Relaxed structures from a DFT study of a vacancy of Si in Si3N4 (P63/m)

They can include metastable forms, forms that only their symmetry keeps from distorting, and reference structures, such as a clean host or a free molecule. Many lattices were held, and may come from another functional. Learned potentials proposed many of the starting structures, and made any amorphous part.

A supercell with the defect (96 N and 71 Si atoms, net moment 2 μB), relaxed in HSE06:
167
Lattice="0 -13.173 0 11.4082 -6.5865 0 -3.8027 6.5865 11.6245" pbc="T T T"
N 8.666 -15.378 0.723
Si 5.508 -14.809 0.727
Si 10.043 -14.333 0.72
N 5.121 -13.086 0.728
N 1.374 -11.197 0.728
N 8.947 -11.21 0.724
Si -0.213 -10.505 0.727
Si 7.371 -10.487 0.726
N 0.007 -8.793 0.724
N 4.841 -8.75 0.728
N 7.609 -8.764 0.729
Si 1.595 -8.124 0.726
Si 9.223 -8.111 0.728
Si 6.229 -7.699 0.732
N 1.365 -6.406 0.727
N 9.012 -6.386 0.727
N 5.219 -4.304 0.728
Si 2.76 -3.479 0.728
N 4.428 -3.033 0.727
N 1.248 -2.523 0.729
N 10.39 -17.59 2.182
Si 7.88 -15.853 2.193
N 6.34 -15.081 2.217
N 9.981 -13.39 2.174
Si 5.167 -12.06 2.168
Si 9.77 -11.667 2.181
Si 2.22 -11.616 2.188
N 3.82 -10.978 2.162
N 6.566 -11.021 2.166
Si 4.032 -9.26 2.174
N 2.438 -8.569 2.179
N 10.104 -8.548 2.158
N 6.154 -6.719 2.159
Si 1.308 -5.482 2.203
Si 8.989 -5.439 2.181
Si 5.996 -4.966 2.181
N -0.056 -4.434 2.221
N 2.642 -4.389 2.209
N 7.624 -4.386 2.196
Si 0.274 -2.732 2.178
N 2.384 -13.318 2.303
Si 5.42 -14.692 3.631
Si 10.04 -14.327 3.631
N 5.194 -12.973 3.639
N 1.364 -11.185 3.643
N 8.948 -11.205 3.635
Si -0.224 -10.496 3.64
Si 7.369 -10.49 3.623
N 0.004 -8.785 3.63
N 4.834 -8.755 3.624
N 7.607 -8.767 3.59
Si 1.598 -8.128 3.637
Si 9.223 -8.115 3.613
Si 6.224 -7.706 3.609
N 9.02 -6.391 3.629
N 5.156 -4.579 3.634
Si 3.558 -3.902 3.591
N 1.031 -2.174 3.646
N 3.815 -2.18 3.563
N 8.664 -15.372 3.655
N 1.398 -6.41 3.652
Si 2.432 -1.151 3.674
Si 5.173 -12.017 5.088
Si 2.204 -11.664 5.092
N 3.795 -10.978 5.077
N 6.57 -10.986 5.081
Si 4.021 -9.263 5.077
N 2.435 -8.562 5.088
N -1.407 -6.786 5.072
N 6.188 -6.78 5.073
Si 1.381 -5.43 5.087
Si 8.981 -5.437 5.083
Si -1.6 -5.061 5.081
Si 5.998 -5.055 5.081
N -0.003 -4.39 5.091
N 2.781 -4.4 5.075
N 7.597 -4.397 5.08
Si 0.215 -2.674 5.096
Si 7.821 -2.683 5.089
N -1.373 -1.975 5.081
N 6.235 -1.97 5.093
N 2.392 -0.215 5.139
N -1.025 2.173 5.094
N 8.625 -15.354 6.537
N 5.212 -12.969 6.54
N 1.369 -11.204 6.544
N 8.972 -11.203 6.535
Si -0.215 -10.501 6.549
Si 7.388 -10.496 6.534
N 0.002 -8.783 6.544
N 4.826 -8.763 6.528
N 7.604 -8.779 6.527
Si 1.596 -8.106 6.538
Si 9.198 -8.108 6.534
Si -1.382 -7.744 6.516
Si 6.224 -7.735 6.526
N 1.416 -6.379 6.54
N 9.017 -6.382 6.537
N 5.168 -4.613 6.538
Si 3.583 -3.91 6.534
N 3.801 -2.194 6.547
Si 5.394 -1.521 6.546
N 1.019 -2.18 6.555
Si 2.417 -1.154 6.577
Si 5.178 -12.024 7.995
N 3.796 -10.981 7.992
N 6.579 -10.999 7.987
Si 4.023 -9.267 7.98
N 2.437 -8.554 7.988
N -1.411 -6.8 7.951
N 6.197 -6.784 7.98
Si 1.37 -5.429 7.992
Si -1.601 -5.077 7.99
Si 6.006 -5.059 7.99
N -0.01 -4.394 8.006
N 2.767 -4.398 7.992
N 7.603 -4.389 7.991
Si 0.214 -2.68 8.004
Si 7.82 -2.672 7.992
N -1.371 -1.978 7.986
N 6.231 -1.974 8
N 2.387 -0.195 8.023
Si -2.422 1.155 7.99
Si 2.198 1.531 8.001
N -1.021 2.183 8.006
Si 7.381 -10.494 9.44
N 4.863 -8.784 9.415
N 7.609 -8.784 9.442
Si 1.618 -8.105 9.448
Si -1.369 -7.737 9.415
Si 6.238 -7.738 9.428
N 1.39 -6.386 9.441
N -2.44 -4.597 9.439
N 5.145 -4.619 9.436
Si -2.206 -1.541 9.438
N -2.406 0.176 9.425
N 5.218 0.196 9.449
N 1.355 2.008 9.447
N -2.772 4.416 9.442
N 0.013 -8.767 9.516
Si 3.566 -3.904 9.452
N 1.029 -2.17 9.457
N 3.804 -2.181 9.492
Si 5.419 -1.528 9.468
Si 2.42 -1.121 9.482
Si -0.244 2.684 9.489
N -1.401 -6.734 10.791
Si 5.186 -12.025 10.898
N 3.822 -10.971 10.878
N 6.587 -11.003 10.897
Si 4.078 -9.265 10.877
N 2.538 -8.494 10.861
N 6.178 -6.804 10.889
Si 1.363 -5.474 10.912
Si 5.967 -5.081 10.891
Si -1.584 -5.03 10.892
N 0.017 -4.392 10.92
N 2.763 -4.435 10.909
N 7.548 -4.434 10.859
Si 0.228 -2.674 10.907
N -1.366 -1.983 10.897
N 6.3 -1.962 10.924
N 2.351 -0.132 10.93
Si -2.496 1.104 10.874
Si 2.194 1.621 10.9
N -1.161 2.197 10.871
Si -3.53 3.854 10.906
